Relaxed structures from a DFT study of the reaction AlH3(N(CH3)3)* → AlH2(N(CH3)3)* + H* on Al/Ni-terminated NiAl(110) precovered with 8.5 CO per nm²

They can include metastable forms and reference structures, such as a clean host or a free molecule. Learned potentials proposed many of the starting structures, and made any amorphous part.

A slab (Al32C8Ni32O8), relaxed in rev-vdW-DF2 with the first 32 atoms held:
80
Lattice="9.9787 0 0 -3.3262 9.408 0 0 0 25" pbc="T T F"
Ni 0 0 6
Al 2.495 0 6
Ni 4.989 0 6
Al 7.484 0 6
Al -0.832 2.352 6
Ni 1.663 2.352 6
Al 4.158 2.352 6
Ni 6.652 2.352 6
Ni -1.663 4.704 6
Al 0.832 4.704 6
Ni 3.326 4.704 6
Al 5.821 4.704 6
Al -2.495 7.056 6
Ni 0 7.056 6
Al 2.495 7.056 6
Ni 4.989 7.056 6
Al 0.832 1.176 8.037
Ni 3.326 1.176 8.037
Al 5.821 1.176 8.037
Ni 8.316 1.176 8.037
Ni 0 3.528 8.037
Al 2.495 3.528 8.037
Ni 4.989 3.528 8.037
Al 7.484 3.528 8.037
Al -0.832 5.88 8.037
Ni 1.663 5.88 8.037
Al 4.158 5.88 8.037
Ni 6.653 5.88 8.037
Ni -1.663 8.232 8.037
Al 0.832 8.232 8.037
Ni 3.326 8.232 8.037
Al 5.821 8.232 8.037
Al 2.503 0.023 10.034
Ni 0.022 7.032 10.017
Al 7.459 7.043 10.031
Ni 6.624 9.404 10.015
Al 7.486 0.01 10.075
Al -0.833 2.353 10.078
Ni 1.663 2.36 10.1
Al 4.147 2.354 10.079
Ni 6.642 2.374 10.072
Al 0.843 4.687 10.072
Ni 3.353 4.731 10.135
Al 5.821 4.714 10.098
Ni 8.304 4.712 10.054
Al 2.498 7.052 10.08
Ni 1.68 9.396 10.059
Ni 4.964 7.043 10.152
Ni -1.675 8.226 11.903
Al 5.791 1.185 12.027
Al -0.809 5.893 12.021
Al 0.763 8.235 12.027
Al 0.802 1.116 12.058
Al 2.524 3.526 12.09
Al 7.523 3.54 12.054
Al 5.838 8.261 12.096
Ni 3.252 1.136 12.225
Ni 8.292 1.196 12.217
Ni 0.046 3.488 12.197
Ni 5.036 3.493 12.201
Ni 1.63 5.893 12.176
Al 4.173 5.889 12.222
Ni 6.753 5.929 12.208
Ni 3.266 8.283 12.157
C 5.28 3.274 13.943
C 7.115 5.941 13.941
C 1.31 6.072 13.912
C 2.944 8.527 13.885
C 3.129 1.036 13.987
C 8.271 1.207 13.988
C 0.224 3.393 13.957
C 4.207 5.947 14.247
O 1.102 6.187 15.044
O 2.727 8.688 15.011
O 3.036 0.947 15.135
O 8.264 1.213 15.142
O 5.44 3.123 15.079
O 0.345 3.324 15.104
O 7.37 5.966 15.069
O 4.225 5.978 15.391
